Relaxed point defects in GeInS (P-3m1)

Each is one defect in a periodic cell, named by the atoms that it adds and removes. Nearby atoms may have rearranged, and its site needn't be the most stable one. Unless it was free, the lattice is the bulk crystal's, which may come from another functional.

S in place of one In atom (Ge18In17S19, charge -2, atomic moments summing to 0.6 μB), loosely relaxed in r2SCAN+rVV10:
54
Lattice="-11.7729 0 0 -5.8864 -10.1956 0 -5.8864 3.3985 11.3539" pbc="T T T"
Ge -5.852 -8.009 0.303
Ge -11.785 -4.518 0.413
Ge -9.791 -1.102 0.442
Ge -5.884 -1.129 0.444
Ge -13.773 -7.949 0.464
Ge -9.821 -7.902 0.467
Ge -7.869 -4.546 0.485
Ge -3.931 -4.516 0.473
Ge -1.991 -1.132 0.457
S -17.125 -8.425 2.398
In -11.813 -4.53 3.023
In -13.973 -8.014 3.098
In -9.758 -7.985 3.09
In -15.84 -4.605 3.103
In -7.825 -4.601 3.115
In -5.962 -1.141 3.081
In -13.82 -1.049 3.089
In -9.955 -0.853 3.073
S -17.72 -5.789 4.122
S -13.777 -5.689 4.104
S -9.881 -5.685 4.147
S -15.766 -2.307 4.144
S -11.829 -2.253 4.093
S -7.94 -2.309 4.055
S -5.901 1.148 4.065
S -13.823 1.09 4.237
S -9.317 0.834 4.698
S -9.792 -7.912 7.123
S -7.787 -4.447 7.111
S -17.653 -7.863 7.183
S -13.707 -7.839 7.207
S -15.692 -4.465 7.168
S -11.778 -4.456 7.156
S -13.708 -1.088 7.207
S -9.829 -1.127 7.248
S -5.901 -1.058 7.2
In -9.764 -5.62 8.163
In -17.647 -5.609 8.318
In -13.726 -5.592 8.318
In -15.697 -2.208 8.3
In -7.846 -2.238 8.336
In -13.722 1.184 8.318
In -9.796 1.181 8.283
In -5.863 1.207 8.327
In -11.779 -2.244 8.385
Ge -21.53 -5.699 10.759
Ge -13.787 -5.674 10.92
Ge -17.673 -5.649 10.949
Ge -15.707 -2.255 10.917
Ge -13.736 1.115 10.948
Ge -9.825 1.13 10.907
Ge -17.664 1.166 10.948
Ge -19.646 -2.278 10.952
Ge -11.784 -2.266 10.984

S in place of one Ge atom (Ge17In18S19, charge -2), loosely relaxed in r2SCAN+rVV10:
54
Lattice="-11.7729 0 0 -5.8864 -10.1956 0 -5.8864 3.3985 11.3539" pbc="T T T"
Ge -4.188 -4.57 0.239
Ge -9.742 -7.916 0.273
Ge -7.766 -4.739 0.264
Ge -5.834 -1.129 0.33
Ge -1.949 -0.849 0.254
Ge -11.842 -4.451 0.412
Ge -9.65 -1.314 0.403
Ge -13.692 -7.852 0.502
S -17.329 -8.96 1.451
In -15.657 -4.507 2.847
In -9.735 -7.919 2.897
In -7.838 -4.574 2.879
In -13.684 -1.07 2.866
In -11.756 -4.509 3.024
In -5.85 -1.168 2.952
In -9.781 -1.123 3.003
In -13.635 -7.941 3.116
In -17.461 -8.022 3.763
S -15.632 -2.268 4.041
S -9.784 -5.688 4.093
S -17.614 -5.605 4.138
S -13.739 -5.64 4.133
S -7.78 -2.358 4.088
S -11.773 -2.226 4.106
S -5.747 1.089 4.111
S -13.788 1.086 4.233
S -9.484 0.955 4.444
S -15.89 -4.38 7.022
S -13.757 -7.877 7.084
S -17.688 -7.833 7.095
S -11.871 -4.476 7.121
S -13.833 -1.056 7.108
S -9.918 -1.102 7.223
S -5.999 -1.026 7.166
S -9.864 -7.734 7.313
S -8.055 -4.487 7.321
In -13.769 1.188 8.239
In -17.742 -5.56 8.256
In -13.948 -5.605 8.255
In -15.793 -2.185 8.251
In -7.93 -2.188 8.349
In -9.82 1.2 8.257
In -5.947 1.222 8.315
In -11.92 -2.228 8.394
In -10.087 -5.497 8.548
Ge -13.416 -5.274 10.829
Ge -13.597 0.972 10.837
Ge -17.671 -5.643 10.879
Ge -11.881 -2.934 10.948
Ge -15.794 -2.214 10.873
Ge -17.665 1.23 10.936
Ge -9.719 1.178 10.866
Ge -19.721 -2.194 10.967
Ge -21.532 -5.744 11.225

S in place of one Ge atom (Ge17In18S19, charge -4), loosely relaxed in r2SCAN+rVV10:
54
Lattice="-11.7729 0 0 -5.8864 -10.1956 0 -5.8864 3.3985 11.3539" pbc="T T T"
Ge -4.166 -4.65 0.21
Ge -1.981 -0.916 0.243
Ge -9.766 -7.939 0.336
Ge -7.718 -4.696 0.268
Ge -5.848 -1.165 0.279
Ge -9.685 -0.992 0.266
Ge -13.872 -8.004 0.354
Ge -11.844 -4.444 0.363
S -17.55 -9.052 1.992
In -15.707 -4.513 2.83
In -7.876 -4.502 2.878
In -5.883 -1.177 2.907
In -13.626 -0.894 2.862
In -9.936 -0.828 2.875
In -13.812 -7.964 2.986
In -9.795 -7.939 2.964
In -11.796 -4.464 2.971
S -13.762 -5.656 4.049
S -15.653 -2.261 3.976
S -11.767 -2.188 4.044
S -7.887 -2.249 3.978
S -5.897 1.102 4.017
S -9.834 -5.652 4.062
In -17.654 -8.059 4.217
S -17.669 -5.562 4.157
S -14.091 1.005 4.498
S -9.451 1.008 4.594
S -17.645 -7.885 7.09
S -13.696 -7.88 7.128
S -9.791 -7.925 7.1
S -11.735 -4.568 7.077
S -15.693 -4.462 7.105
S -7.775 -4.44 7.055
S -13.681 -1.21 7.227
S -5.895 -1.078 7.192
S -9.871 -1.202 7.271
In -13.75 1.098 8.234
In -9.745 1.124 8.242
In -9.72 -5.655 8.327
In -17.643 -5.558 8.257
In -15.711 -2.256 8.325
In -7.838 -2.275 8.339
In -5.859 1.199 8.313
In -13.716 -5.629 8.361
In -11.783 -2.451 8.509
Ge -13.705 1.044 10.844
Ge -9.739 1.109 10.848
Ge -17.691 -5.654 10.898
Ge -21.959 -5.431 10.932
Ge -15.756 -2.222 10.947
Ge -17.631 1.257 10.931
Ge -13.414 -5.325 10.983
Ge -19.689 -2.275 10.961
Ge -11.844 -3.093 11.099

S in place of one Ge atom (Ge17In18S19, charge +1, atomic moments summing to 0.6 μB), loosely relaxed in r2SCAN+rVV10:
54
Lattice="-11.7729 0 0 -5.8864 -10.1956 0 -5.8864 3.3985 11.3539" pbc="T T T"
Ge -13.715 -7.91 0.438
Ge -11.773 -4.527 0.437
Ge -7.886 -4.538 0.45
Ge -3.895 -4.539 0.446
Ge -9.817 -1.137 0.439
Ge -5.89 -1.128 0.448
Ge -1.941 -1.14 0.445
Ge -9.823 -7.9 0.454
S -5.9 -7.911 0.452
In -13.737 -7.975 3.05
In -9.854 -7.981 3.067
In -15.682 -4.581 3.057
In -11.785 -4.588 3.056
In -7.896 -4.579 3.063
In -13.752 -1.224 3.059
In -9.831 -1.213 3.052
In -5.904 -1.196 3.062
In -17.714 -7.976 3.163
S -9.83 1.067 4.14
S -17.674 -5.694 4.158
S -13.741 -5.732 4.188
S -9.836 -5.733 4.195
S -15.715 -2.339 4.187
S -11.788 -2.337 4.191
S -7.872 -2.331 4.185
S -13.786 1.038 4.177
S -5.916 1.061 4.186
S -7.809 -4.457 7.147
S -17.646 -7.868 7.161
S -13.722 -7.861 7.191
S -9.792 -7.878 7.161
S -15.679 -4.469 7.177
S -11.741 -4.478 7.164
S -13.711 -1.076 7.194
S -9.799 -1.069 7.197
S -5.87 -1.064 7.161
In -17.645 -5.615 8.289
In -13.706 -5.595 8.278
In -9.763 -5.614 8.256
In -15.691 -2.208 8.287
In -11.756 -2.237 8.282
In -7.82 -2.211 8.287
In -13.718 1.194 8.297
In -9.805 1.197 8.299
In -5.866 1.183 8.292
Ge -21.518 -5.679 10.887
Ge -17.656 -5.674 10.905
Ge -13.785 -5.656 10.918
Ge -19.609 -2.262 10.902
Ge -15.72 -2.259 10.901
Ge -11.79 -2.228 10.925
Ge -17.655 1.129 10.909
Ge -13.726 1.138 10.913
Ge -9.829 1.146 10.918

S in place of one Ge atom (Ge17In18S19, charge -1, atomic moments summing to 0.6 μB), loosely relaxed in r2SCAN+rVV10:
54
Lattice="-11.7729 0 0 -5.8864 -10.1956 0 -5.8864 3.3985 11.3539" pbc="T T T"
Ge -7.792 -4.672 0.289
Ge -4.129 -4.64 0.278
Ge -2.022 -0.925 0.272
Ge -9.75 -7.861 0.369
Ge -11.852 -4.459 0.427
Ge -9.711 -1.288 0.418
Ge -5.869 -1.158 0.369
Ge -13.672 -7.881 0.471
S -17.452 -8.961 1.265
In -15.68 -4.558 2.888
In -7.865 -4.574 2.905
In -13.734 -1.131 2.886
In -9.79 -7.923 2.985
In -11.778 -4.526 3.042
In -9.785 -1.178 3.026
In -5.874 -1.187 2.99
In -13.662 -7.943 3.087
In -17.554 -8.032 3.623
S -9.802 -5.679 4.134
S -17.649 -5.641 4.141
S -7.806 -2.368 4.129
S -15.672 -2.325 4.073
S -11.798 -2.243 4.119
S -5.814 1.072 4.145
S -13.752 -5.669 4.153
S -13.814 1.052 4.223
S -9.586 0.986 4.344
S -17.672 -7.824 7.1
S -15.768 -4.402 7.111
S -11.784 -4.408 7.1
S -13.815 -1.023 7.092
S -13.742 -7.821 7.168
S -9.844 -1.066 7.164
S -5.946 -1.014 7.152
S -9.848 -7.739 7.275
S -7.95 -4.482 7.281
In -13.753 1.213 8.237
In -17.674 -5.576 8.279
In -13.759 -5.529 8.258
In -15.751 -2.159 8.265
In -7.882 -2.178 8.308
In -11.859 -2.134 8.339
In -9.827 1.204 8.263
In -5.912 1.223 8.323
In -9.981 -5.488 8.464
Ge -13.657 1.019 10.842
Ge -17.614 -5.676 10.9
Ge -13.448 -5.288 10.922
Ge -11.9 -2.797 10.885
Ge -19.688 -2.231 10.925
Ge -15.791 -2.193 10.887
Ge -9.797 1.104 10.873
Ge -17.703 1.217 10.941
Ge -21.526 -5.749 11.136

S in place of one Ge atom (Ge17In18S19, charge -3, atomic moments summing to 0.6 μB), loosely relaxed in r2SCAN+rVV10:
54
Lattice="-11.7729 0 0 -5.8864 -10.1956 0 -5.8864 3.3985 11.3539" pbc="T T T"
Ge -4.148 -4.579 0.228
Ge -9.752 -7.933 0.298
Ge -7.742 -4.696 0.277
Ge -9.686 -1.12 0.323
Ge -5.856 -1.139 0.294
Ge -1.972 -0.887 0.261
Ge -13.838 -7.926 0.419
Ge -11.828 -4.453 0.382
S -17.416 -9.026 1.852
In -15.693 -4.505 2.848
In -9.783 -7.927 2.93
In -7.864 -4.51 2.892
In -5.901 -1.163 2.924
In -13.687 -0.981 2.884
In -9.922 -0.878 2.919
In -13.772 -7.943 3.046
In -11.783 -4.471 2.992
S -15.678 -2.256 4.011
S -7.881 -2.268 4.009
S -5.856 1.109 4.042
In -17.595 -8.041 4.118
S -9.817 -5.659 4.064
S -13.757 -5.634 4.084
S -11.783 -2.192 4.068
S -17.656 -5.555 4.159
S -14 1.039 4.412
S -9.451 1 4.587
S -17.652 -7.861 7.058
S -13.708 -7.858 7.112
S -11.788 -4.507 7.061
S -15.743 -4.446 7.078
S -7.866 -4.449 7.11
S -9.812 -7.861 7.15
S -13.72 -1.164 7.169
S -9.873 -1.156 7.246
S -5.92 -1.053 7.17
In -17.679 -5.555 8.234
In -13.748 1.126 8.201
In -9.763 1.165 8.23
In -13.768 -5.608 8.336
In -15.731 -2.233 8.276
In -7.857 -2.241 8.327
In -5.887 1.212 8.308
In -9.86 -5.58 8.352
In -11.811 -2.362 8.453
Ge -13.665 1.026 10.811
Ge -9.738 1.165 10.84
Ge -17.708 -5.642 10.873
Ge -13.365 -5.304 10.949
Ge -15.756 -2.225 10.898
Ge -17.653 1.236 10.931
Ge -11.827 -2.966 11.043
Ge -19.691 -2.233 10.95
Ge -21.852 -5.542 11.058

S in place of one Ge atom (Ge39In40S41, charge +2), relaxed in r2SCAN+rVV10:
120
Lattice="-9.8107 -3.3985 -11.3539 9.8107 -3.3985 -11.3539 -1.9621 -10.1956 11.3539" pbc="T T T"
S -1.973 -5.662 -18.63
S 1.986 -5.669 -18.634
S 0.008 -9.075 -18.505
S -1.962 -7.927 -15.561
S 1.958 -7.935 -15.556
S -0.013 -11.341 -15.531
In -1.963 -12.49 -14.445
In -3.919 -9.053 -14.43
In -0.004 -9.054 -14.432
In -5.866 -5.672 -14.43
In -1.952 -5.664 -14.424
In 1.955 -5.671 -14.422
In 5.876 -5.668 -14.431
Ge -1.972 -12.42 -11.786
Ge -3.905 -9.057 -11.803
Ge -0.022 -9.082 -11.808
Ge 3.943 -9.032 -11.804
Ge -5.865 -5.662 -11.805
Ge -1.952 -5.666 -11.8
Ge 1.949 -5.681 -11.799
Ge 5.896 -5.628 -11.806
S -1.954 -14.735 -10.928
Ge 0.035 -11.358 -10.909
Ge -3.982 -11.343 -10.912
Ge 1.952 -7.955 -10.933
Ge -5.9 -7.942 -10.924
Ge -1.958 -7.928 -10.913
Ge 5.91 -7.904 -10.931
Ge -7.876 -4.571 -10.915
Ge 3.913 -4.554 -10.918
Ge -3.917 -4.543 -10.913
Ge 0 -4.531 -10.92
Ge 7.893 -4.547 -10.908
In -3.987 -11.294 -8.3
In 0.069 -11.291 -8.299
In 3.954 -11.307 -8.303
In -5.886 -7.929 -8.297
In -1.952 -7.921 -8.293
In 1.977 -7.919 -8.308
In 5.897 -7.926 -8.307
In -7.842 -4.602 -8.304
In 7.857 -4.595 -8.297
In -3.908 -4.53 -8.292
In 0.009 -4.525 -8.297
In 3.927 -4.531 -8.296
In -1.955 -14.723 -8.173
S -1.96 -12.44 -7.276
S -5.906 -12.449 -7.153
S 1.991 -12.441 -7.152
S -7.845 -9.058 -7.164
S -3.92 -9.055 -7.168
S 0.012 -9.054 -7.167
S 3.937 -9.047 -7.172
S -5.874 -5.664 -7.164
S -1.952 -5.661 -7.167
S 1.969 -5.662 -7.172
S 5.891 -5.66 -7.162
S -3.907 -2.263 -7.164
S 0.006 -2.257 -7.171
S 3.918 -2.264 -7.165
S -5.875 -14.738 -4.21
S -1.959 -14.731 -4.211
S 1.954 -14.741 -4.208
S -7.855 -11.339 -4.173
S -3.92 -11.337 -4.201
S -0.001 -11.337 -4.202
S 3.932 -11.34 -4.175
S -5.882 -7.925 -4.21
S -1.965 -7.933 -4.206
S 1.954 -7.929 -4.213
S 5.896 -7.94 -4.176
S -3.921 -4.528 -4.199
S 0.001 -4.538 -4.212
S 3.926 -4.536 -4.197
In -5.871 -12.477 -3.079
In -1.96 -12.469 -3.066
In 1.948 -12.481 -3.078
In 5.908 -12.451 -3.095
In -9.826 -12.45 -3.084
In -7.831 -9.054 -3.089
In -3.923 -9.065 -3.078
In -0.007 -9.066 -3.08
In 3.904 -9.055 -3.091
In -5.885 -5.661 -3.074
In -1.962 -5.67 -3.076
In 1.958 -5.668 -3.076
In 0.002 -2.284 -3.093
Ge -5.895 -12.487 -0.453
Ge 1.969 -12.493 -0.452
Ge -3.928 -9.065 -0.456
Ge -0.009 -9.066 -0.457
Ge -7.811 -9.036 -0.472
Ge 3.883 -9.047 -0.475
Ge -1.962 -5.672 -0.453
Ge 1.958 -5.666 -0.454
Ge 0.002 -2.299 -0.477
Ge -9.764 -12.48 -0.425
Ge -1.96 -12.465 -0.442
Ge 5.86 -12.47 -0.434
Ge -7.829 -11.278 0.446
Ge -3.94 -11.325 0.421
Ge 0.008 -11.324 0.423
Ge 3.907 -11.289 0.439
Ge -5.865 -7.901 0.427
Ge -1.971 -7.937 0.421
Ge 1.932 -7.925 0.431
Ge -0.007 -4.549 0.432
In -3.908 -11.321 3.046
In -0.004 -11.321 3.049
In -1.961 -7.929 3.044
In -7.773 -11.284 3.059
In 3.861 -11.29 3.051
In 1.941 -7.919 3.056
In 0.001 -4.548 3.057
S -3.918 -9.059 4.182
S -0.005 -9.059 4.185
S -1.961 -5.665 4.181
S -1.957 -7.935 7.137
S -3.922 -11.316 7.172
S 0.009 -11.317 7.183

One interstitial Ge atom (Ge41In40S40, charge +2), relaxed in r2SCAN+rVV10:
121
Lattice="-9.8107 -3.3985 -11.3539 9.8107 -3.3985 -11.3539 -1.9621 -10.1956 11.3539" pbc="T T T"
S 1.961 -5.615 -18.596
S 0.002 -9.073 -18.516
S -1.926 -5.668 -18.514
S 0 -11.312 -15.553
S -1.969 -7.916 -15.557
S 1.978 -7.889 -15.541
In -1.977 -12.447 -14.459
In -3.93 -9.058 -14.415
In 0.003 -9.039 -14.444
In -5.893 -5.659 -14.414
In -2.017 -5.688 -14.393
In 5.946 -5.688 -14.389
In 1.97 -5.724 -14.267
Ge -1.977 -12.455 -11.839
Ge -3.922 -9.055 -11.789
Ge 3.929 -9.057 -11.781
Ge 0.007 -9.028 -11.823
Ge -5.882 -5.666 -11.788
Ge -1.954 -5.661 -11.763
Ge 5.889 -5.666 -11.759
Ge 1.971 -5.671 -11.675
Ge -1.972 -14.734 -11.026
Ge -0.004 -11.319 -11.039
Ge -3.923 -11.328 -10.938
Ge 1.964 -7.959 -10.882
Ge -5.888 -7.932 -10.916
Ge -1.962 -7.937 -10.92
Ge 5.89 -7.941 -10.91
Ge -7.851 -4.527 -10.936
Ge -3.93 -4.531 -10.918
Ge -0.01 -4.544 -10.862
Ge 3.941 -4.544 -10.857
Ge 7.855 -4.532 -10.917
In -0.006 -11.259 -8.452
In -2.015 -14.783 -8.434
In -3.983 -11.305 -8.309
In 3.986 -11.305 -8.306
In 1.963 -7.954 -8.261
In -5.89 -7.941 -8.29
In -1.961 -7.935 -8.292
In 5.896 -7.937 -8.284
In -7.851 -4.598 -8.309
In -3.922 -4.546 -8.289
In 7.848 -4.546 -8.291
In -0.01 -4.552 -8.241
In 3.94 -4.553 -8.237
S -1.901 -12.505 -7.253
S 1.894 -12.502 -7.253
S -7.847 -9.072 -7.162
S -3.92 -9.073 -7.16
S -0.011 -9.105 -7.161
S -5.89 -5.67 -7.16
S -3.96 -2.27 -7.16
S -5.883 -12.459 -7.144
S 3.933 -9.079 -7.144
S -1.981 -5.685 -7.141
S 1.963 -5.687 -7.142
S 5.91 -5.683 -7.139
S -0.012 -2.273 -7.144
S 3.937 -2.273 -7.143
Ge 0.007 -13.541 -5.67
S -5.884 -14.728 -4.199
S -7.837 -11.324 -4.203
S -3.89 -11.331 -4.186
S 3.893 -11.331 -4.183
S -5.865 -7.913 -4.205
S -1.96 -7.928 -4.185
S 1.964 -7.926 -4.182
S 5.866 -7.915 -4.204
S -3.924 -4.524 -4.186
S 0.003 -4.527 -4.187
S 3.922 -4.525 -4.185
S -1.903 -14.687 -4.098
S 1.913 -14.683 -4.099
S 0.004 -11.402 -4.096
In -9.81 -12.467 -3.108
In -5.877 -12.457 -3.083
In 5.881 -12.458 -3.084
In -3.928 -9.056 -3.055
In 3.93 -9.055 -3.052
In -7.834 -9.047 -3.105
In -5.884 -5.661 -3.056
In -1.954 -5.653 -3.056
In 1.964 -5.648 -3.054
In 0.01 -2.262 -3.061
In 0.003 -8.991 -3.036
In -2.031 -12.423 -2.903
In 2.036 -12.423 -2.9
Ge -9.812 -12.476 -0.489
Ge -5.861 -12.475 -0.462
Ge 5.863 -12.476 -0.463
Ge -7.834 -9.057 -0.484
Ge -3.916 -9.067 -0.427
Ge 0.005 -9.074 -0.407
Ge 3.921 -9.065 -0.426
Ge -1.956 -5.665 -0.431
Ge 1.965 -5.664 -0.43
Ge 0.002 -2.27 -0.434
Ge -1.965 -12.458 -0.314
Ge 1.975 -12.459 -0.312
Ge -7.849 -11.336 0.328
Ge -5.892 -7.935 0.417
Ge -1.964 -7.931 0.439
Ge 1.963 -7.928 0.441
Ge 0.001 -4.535 0.438
Ge -3.952 -11.318 0.473
Ge 0.001 -11.319 0.498
Ge 3.951 -11.316 0.478
In -7.797 -11.385 2.919
In -3.937 -11.336 3.094
In 0.001 -11.33 3.118
In 3.938 -11.335 3.097
In -1.952 -7.942 3.066
In 1.953 -7.94 3.068
In 0.001 -4.55 3.063
S -3.925 -9.064 4.21
S 0 -9.057 4.216
S -1.959 -5.677 4.191
S 0.002 -11.342 7.146
S -1.97 -7.928 7.15
S -3.925 -11.332 7.154

Ge in place of one In atom (Ge41In39S40, charge +1), relaxed in r2SCAN+rVV10:
120
Lattice="-9.8107 -3.3985 -11.3539 9.8107 -3.3985 -11.3539 -1.9621 -10.1956 11.3539" pbc="T T T"
S 0.005 -9.066 -18.504
S -0.011 -11.333 -15.522
S -1.963 -7.917 -15.546
S 1.965 -7.92 -15.544
In -1.965 -12.476 -14.397
In -3.922 -9.055 -14.418
In -0.001 -9.052 -14.423
In -5.877 -5.673 -14.417
In -1.956 -5.664 -14.391
In 1.954 -5.667 -14.388
In 5.874 -5.67 -14.417
Ge -1.96 -12.44 -11.763
Ge 3.926 -9.059 -11.785
Ge -3.917 -9.046 -11.793
Ge 0.005 -9.044 -11.798
Ge -5.869 -5.67 -11.792
Ge -1.955 -5.661 -11.77
Ge 1.964 -5.664 -11.767
Ge 5.876 -5.67 -11.794
Ge -1.96 -14.728 -10.943
Ge -3.946 -11.318 -10.946
Ge 0.018 -11.315 -10.947
Ge -5.886 -7.931 -10.914
Ge -1.959 -7.93 -10.913
Ge 1.963 -7.932 -10.908
Ge 5.886 -7.931 -10.916
Ge -7.85 -4.557 -10.94
Ge 7.849 -4.555 -10.942
Ge -3.923 -4.53 -10.913
Ge 0.002 -4.529 -10.901
Ge 3.925 -4.531 -10.911
Ge -1.957 -14.725 -8.422
In -3.965 -11.34 -8.335
In 0.048 -11.339 -8.336
In 3.944 -11.313 -8.298
In -5.88 -7.928 -8.285
In -1.957 -7.936 -8.292
In 1.959 -7.938 -8.283
In 5.899 -7.911 -8.291
In -7.877 -4.563 -8.328
In 7.891 -4.556 -8.331
In -3.925 -4.527 -8.292
In 0.001 -4.532 -8.28
In 3.934 -4.527 -8.29
S -1.958 -12.681 -7.352
S -3.725 -15.743 -7.347
S -0.189 -15.744 -7.349
S -5.888 -12.457 -7.155
S 1.974 -12.452 -7.157
S -7.842 -9.06 -7.162
S -3.911 -9.098 -7.17
S -0.013 -9.103 -7.164
S 3.936 -9.05 -7.163
S -1.969 -5.67 -7.162
S 1.97 -5.667 -7.163
S -5.907 -5.638 -7.168
S 5.922 -5.625 -7.167
S -3.965 -2.258 -7.162
S 0.003 -2.26 -7.16
S 3.973 -2.256 -7.165
S -5.873 -14.74 -4.191
S -1.962 -14.73 -4.17
S 1.946 -14.74 -4.191
S -7.854 -11.343 -4.166
S -3.911 -11.338 -4.191
S -0.015 -11.339 -4.19
S 3.927 -11.344 -4.168
S -5.88 -7.929 -4.191
S -1.964 -7.936 -4.182
S 1.951 -7.934 -4.192
S 5.896 -7.935 -4.17
S -3.924 -4.536 -4.185
S -0.002 -4.544 -4.191
S 3.921 -4.538 -4.189
In -5.873 -12.473 -3.066
In 1.946 -12.474 -3.065
In -7.84 -9.062 -3.073
In -3.924 -9.072 -3.058
In -0.006 -9.073 -3.058
In 3.913 -9.063 -3.077
In -5.889 -5.664 -3.057
In -1.966 -5.671 -3.054
In 1.959 -5.671 -3.056
In -0.001 -2.281 -3.076
In -9.819 -12.463 -3.039
In -1.964 -12.47 -3.034
In 5.894 -12.462 -3.042
Ge -7.834 -9.057 -0.453
Ge 3.911 -9.056 -0.458
Ge 0.001 -2.281 -0.456
Ge -9.788 -12.474 -0.405
Ge -5.865 -12.468 -0.44
Ge -1.958 -12.46 -0.412
Ge 1.95 -12.469 -0.44
Ge 5.872 -12.473 -0.408
Ge -3.922 -9.065 -0.433
Ge 0 -9.064 -0.433
Ge -1.961 -5.666 -0.431
Ge 1.967 -5.663 -0.432
Ge -7.825 -11.32 0.412
Ge -3.923 -11.325 0.448
Ge 0.002 -11.326 0.447
Ge 3.904 -11.319 0.408
Ge -5.883 -7.927 0.432
Ge -1.964 -7.933 0.434
Ge 1.956 -7.929 0.433
Ge -0.001 -4.536 0.435
In -7.832 -11.281 3.023
In 3.921 -11.283 3.02
In -3.932 -11.326 3.074
In 0.014 -11.327 3.072
In -1.96 -7.93 3.057
In 1.953 -7.925 3.058
In 0.003 -4.541 3.06
S -3.921 -9.058 4.194
S 0.002 -9.06 4.194
S -1.96 -5.662 4.189
S -3.93 -11.323 7.183
S 0.005 -11.324 7.184
S -1.962 -7.936 7.178

In in place of one Ge atom (Ge39In41S40, charge -1), relaxed in r2SCAN+rVV10:
120
Lattice="-9.8107 -3.3985 -11.3539 9.8107 -3.3985 -11.3539 -1.9621 -10.1956 11.3539" pbc="T T T"
S -0.002 -9.045 -18.531
S -2.019 -5.694 -18.407
S 2.019 -5.691 -18.397
S 0.018 -11.32 -15.554
S -1.965 -7.943 -15.511
S 1.959 -7.934 -15.517
In -1.966 -12.425 -14.415
In -3.935 -9.077 -14.392
In -0.001 -9.077 -14.388
In -5.911 -5.667 -14.391
In -1.979 -5.673 -14.394
In 1.966 -5.665 -14.4
In 5.887 -5.673 -14.393
Ge -1.951 -12.373 -11.818
Ge 3.911 -9.091 -11.777
Ge -3.935 -9.05 -11.773
Ge 0.031 -9.028 -11.768
Ge -5.895 -5.676 -11.771
Ge -1.965 -5.662 -11.773
Ge 5.867 -5.706 -11.771
Ge 1.977 -5.641 -11.779
Ge -3.908 -11.301 -10.918
Ge -0.005 -11.286 -10.916
Ge 5.862 -7.964 -10.907
Ge -5.883 -7.925 -10.906
Ge -1.963 -7.93 -10.919
Ge 1.983 -7.898 -10.908
Ge 7.805 -4.551 -10.921
Ge -7.834 -4.526 -10.915
Ge -3.933 -4.525 -10.922
Ge -0.002 -4.531 -10.916
Ge 3.932 -4.507 -10.92
In -1.964 -14.724 -10.836
In -3.891 -11.333 -8.291
In -0.029 -11.33 -8.289
In 3.911 -11.333 -8.296
In -5.88 -7.92 -8.289
In -1.961 -7.922 -8.295
In 1.963 -7.919 -8.289
In 5.881 -7.931 -8.287
In -7.846 -4.49 -8.287
In -3.927 -4.524 -8.299
In 0.001 -4.525 -8.295
In 3.926 -4.519 -8.298
In 7.841 -4.497 -8.292
In -1.957 -14.721 -8.123
S -5.872 -12.459 -7.177
S 1.947 -12.467 -7.179
S -7.848 -9.056 -7.172
S -3.921 -9.052 -7.166
S 3.917 -9.067 -7.166
S 0.003 -9.046 -7.168
S -5.885 -5.656 -7.166
S -1.962 -5.653 -7.169
S 1.964 -5.651 -7.165
S 5.878 -5.666 -7.172
S -3.919 -2.259 -7.171
S 0.001 -2.263 -7.161
S 3.924 -2.254 -7.17
S -1.96 -12.387 -7.052
S -5.904 -14.727 -4.156
S -1.97 -14.734 -4.162
S 1.967 -14.721 -4.16
S -7.837 -11.322 -4.204
S -3.936 -11.333 -4.164
S -0.002 -11.331 -4.166
S 3.903 -11.32 -4.204
S -5.895 -7.944 -4.163
S -1.971 -7.939 -4.166
S 1.956 -7.937 -4.158
S 5.861 -7.925 -4.2
S -3.935 -4.545 -4.17
S -0.008 -4.541 -4.161
S 3.917 -4.536 -4.166
In -9.787 -12.487 -3.071
In 5.845 -12.487 -3.059
In -5.906 -12.458 -3.035
In -1.969 -12.46 -3.049
In 1.969 -12.451 -3.037
In -7.866 -9.076 -3.037
In -3.934 -9.071 -3.034
In -0.008 -9.068 -3.035
In 3.928 -9.073 -3.039
In -5.895 -5.677 -3.044
In -1.972 -5.672 -3.042
In 1.958 -5.669 -3.036
In -0.01 -2.266 -3.035
Ge -9.743 -12.502 -0.476
Ge 5.814 -12.513 -0.464
Ge -1.962 -12.462 -0.429
Ge -5.858 -12.446 -0.417
Ge 1.94 -12.432 -0.42
Ge -7.878 -9.087 -0.409
Ge -3.921 -9.06 -0.412
Ge 0.001 -9.061 -0.413
Ge 3.953 -9.069 -0.412
Ge -1.96 -5.655 -0.42
Ge 1.967 -5.663 -0.414
Ge -0.003 -2.245 -0.407
Ge -7.838 -11.363 0.436
Ge -3.904 -11.329 0.448
Ge -0.022 -11.329 0.448
Ge 3.91 -11.344 0.435
Ge -5.911 -7.956 0.436
Ge -1.961 -7.919 0.445
Ge 1.974 -7.938 0.435
Ge 0.001 -4.52 0.437
In -7.877 -11.35 3.063
In -3.92 -11.323 3.067
In 0 -11.322 3.068
In 3.955 -11.34 3.062
In -1.961 -7.921 3.066
In 1.976 -7.926 3.057
In 0.003 -4.515 3.059
S -3.927 -9.053 4.188
S 0.005 -9.051 4.188
S -1.959 -5.654 4.189
S -3.932 -11.361 7.157
S -0.015 -11.36 7.151
S -1.972 -7.933 7.214
